Relaxed structures: TaSn2

One point defect at a time was put into TaSn2: Sn vacancy; Ta-on-Sn antisite; O interstitial. The perfect cell has 27 atoms. Its lattice was held, and the atoms relaxed.

TaSn2 (P3112), relaxed in r2SCAN:
{"group": "P3_112", "cell": {"a": 5.371, "c": 7.404}, "sites": [["Sn", "3a", 0.0014, 0.5007, 0], ["Sn", "3a", 0.3321, 0.1661, 0], ["Ta", "3a", 0.1666, 0.3333, "2/3"]]}

TaSn2 (started in P3112), relaxed in PBEsol:
{"group": "P6_422", "cell": {"a": 5.338, "c": 7.371}, "sites": [["Sn", "6i", 0.1676, 0.3352, 0], ["Ta", "3c", 0, 0.5, "1/3"]]}

A neutral Sn vacancy in TaSn2 (P3112), 27-atom cell, relaxed in r2SCAN:
{"group": "C2", "cell": {"a": 15.752, "b": 9.303, "c": 9.147, "beta": 124.1}, "sites": [["Sn", "2a", 0, 0.8525, 0], ["Sn", "4c", 0.0273, 0.0893, 0.752], ["Sn", "4c", 0.0324, 0.4111, 0.7373], ["Sn", "4c", 0.1314, 0.9195, 0.6068], ["Sn", "4c", 0.1333, 0.5789, 0.6013], ["Sn", "4c", 0.1568, 0.3194, 0.3051], ["Sn", "4c", 0.1691, 0.6713, 0.3376], ["Sn", "4c", 0.1967, 0.9221, 0.0672], ["Sn", "4c", 0.1984, 0.5805, 0.0664], ["Ta", "2a", 0, 0.5264, 0], ["Ta", "4c", 0.0348, 0.7412, 0.7382], ["Ta", "4c", 0.131, 0.2475, 0.5985], ["Ta", "4c", 0.173, 0.9963, 0.3482], ["Ta", "4c", 0.209, 0.2496, 0.0622]]}

A neutral Sn vacancy in TaSn2 (P3112), 27-atom cell, relaxed in PBEsol:
{"group": "C2", "cell": {"a": 15.679, "b": 9.245, "c": 9.101, "beta": 124.19}, "sites": [["Sn", "2a", 0, 0.852, 0], ["Sn", "4c", 0.0271, 0.0897, 0.7532], ["Sn", "4c", 0.032, 0.4117, 0.7361], ["Sn", "4c", 0.131, 0.9202, 0.6062], ["Sn", "4c", 0.1338, 0.5805, 0.6026], ["Sn", "4c", 0.1568, 0.319, 0.3057], ["Sn", "4c", 0.169, 0.6707, 0.3372], ["Sn", "4c", 0.1975, 0.9202, 0.0673], ["Sn", "4c", 0.1979, 0.5807, 0.0651], ["Ta", "2a", 0, 0.5241, 0], ["Ta", "4c", 0.0336, 0.7427, 0.7365], ["Ta", "4c", 0.1319, 0.2483, 0.5999], ["Ta", "4c", 0.1733, 0.9954, 0.3474], ["Ta", "4c", 0.2072, 0.2491, 0.0613]]}

A neutral Ta-on-Sn antisite in TaSn2 (P3112), 27-atom cell, relaxed in r2SCAN:
27
Lattice="5.3713 0 7.4038 -2.6856 4.6517 7.4038 -2.6856 -4.6517 7.4038" pbc="T T T"
Ta -1.336 -2.378 4.931
Sn 1.364 -0.764 4.94
Sn -1.354 0.746 4.952
Ta -2.686 -2.916 7.404
Sn -0.035 -1.602 7.409
Ta -2.686 -0.093 7.404
Ta 2.748 0.062 7.399
Sn -0.033 1.558 7.417
Sn -2.686 3.26 7.404
Sn -1.399 -3.855 9.835
Ta 1.369 -2.342 9.846
Sn -1.342 -0.827 9.888
Sn 4.019 -0.81 9.878
Sn 1.356 0.784 9.863
Ta -1.353 2.325 9.88
Sn -4.019 -0.81 12.333
Sn 1.342 -0.827 12.323
Sn -1.356 0.784 12.348
Ta 1.353 2.325 12.331
Sn 1.399 -3.855 12.376
Ta -1.369 -2.342 12.365
Sn 0.035 -1.602 14.802
Ta -2.748 0.062 14.813
Sn 0.033 1.558 14.794
Ta 1.336 -2.378 17.28
Sn -1.364 -0.764 17.271
Sn 1.354 0.746 17.26

A neutral Ta-on-Sn antisite in TaSn2 (P3112), 27-atom cell, relaxed in PBEsol:
27
Lattice="5.3377 0 7.371 -2.6689 4.6226 7.371 -2.6689 -4.6226 7.371" pbc="T T T"
Ta -1.334 -2.361 4.915
Sn 1.359 -0.761 4.917
Sn -1.347 0.744 4.928
Ta -2.669 -2.905 7.371
Sn -0.033 -1.593 7.376
Ta -2.669 -0.087 7.371
Ta 2.731 0.059 7.366
Sn -0.03 1.553 7.381
Sn -2.669 3.23 7.371
Sn -1.389 -3.832 9.788
Ta 1.356 -2.328 9.808
Sn -1.333 -0.817 9.844
Sn 3.991 -0.809 9.835
Sn 1.35 0.782 9.819
Ta -1.345 2.308 9.832
Sn 1.389 -3.832 12.325
Ta -1.356 -2.328 12.305
Sn -3.991 -0.809 12.278
Sn 1.333 -0.817 12.269
Sn -1.35 0.782 12.294
Ta 1.345 2.308 12.281
Sn 0.033 -1.593 14.737
Ta -2.731 0.059 14.747
Sn 0.03 1.553 14.732
Ta 1.334 -2.361 17.198
Sn -1.359 -0.761 17.196
Sn 1.347 0.744 17.185

A neutral O interstitial in TaSn2 (P3112), 27-atom cell, relaxed in r2SCAN:
28
Lattice="5.3713 0 7.4038 -2.6856 4.6517 7.4038 -2.6856 -4.6517 7.4038" pbc="T T T"
Sn 1.431 -0.75 4.901
Sn -1.27 0.793 4.907
Ta -1.173 -2.372 4.957
Ta -2.626 0.027 7.33
Sn -2.613 3.09 7.293
Sn -2.645 -3.037 7.356
Sn 0.048 -1.494 7.36
Ta 2.721 0.027 7.39
Sn 0.048 1.609 7.36
Sn 4.23 -0.637 9.723
Sn -1.271 -3.827 9.831
Ta 1.269 -2.372 9.762
Sn -1.335 -0.75 9.819
Sn 1.365 0.793 9.812
Ta -1.371 2.358 9.831
O 2.733 -1.591 11.062
Sn 1.382 -3.887 12.334
Ta -1.219 -2.293 12.292
Sn -3.955 -0.767 12.277
Sn -1.319 0.824 12.293
Ta 1.404 2.327 12.267
Sn 1.237 -0.637 12.4
Sn 0.023 -1.561 14.83
Ta -2.638 0.11 14.763
Sn 0.055 1.615 14.768
Sn -1.32 -0.767 17.25
Sn 1.399 0.765 17.193
Ta 1.378 -2.325 17.26

A neutral O interstitial in TaSn2 (P3112), 27-atom cell, relaxed in PBEsol:
28
Lattice="5.3377 0 7.371 -2.6689 4.6226 7.371 -2.6689 -4.6226 7.371" pbc="T T T"
Ta -1.173 -2.349 4.935
Sn 1.424 -0.744 4.877
Sn -1.27 0.781 4.883
Sn -2.627 -3.018 7.326
Sn 0.047 -1.487 7.327
Ta -2.61 0.025 7.302
Sn 0.047 1.597 7.327
Sn -2.595 3.065 7.256
Ta 2.704 0.025 7.352
Ta 1.268 -2.349 9.719
Sn 4.217 -0.631 9.67
Sn -1.254 -3.798 9.788
Sn -1.329 -0.744 9.777
Sn 1.365 0.781 9.772
Ta -1.355 2.343 9.784
O 2.716 -1.589 11.013
Ta -1.219 -2.28 12.241
Sn -3.928 -0.765 12.221
Sn -1.32 0.825 12.237
Ta 1.393 2.312 12.212
Sn 1.376 -3.852 12.277
Sn 1.215 -0.631 12.355
Ta -2.621 0.101 14.698
Sn 0.053 1.605 14.699
Sn 0.021 -1.558 14.769
Sn 1.388 0.771 17.12
Ta 1.37 -2.311 17.185
Sn -1.315 -0.765 17.175
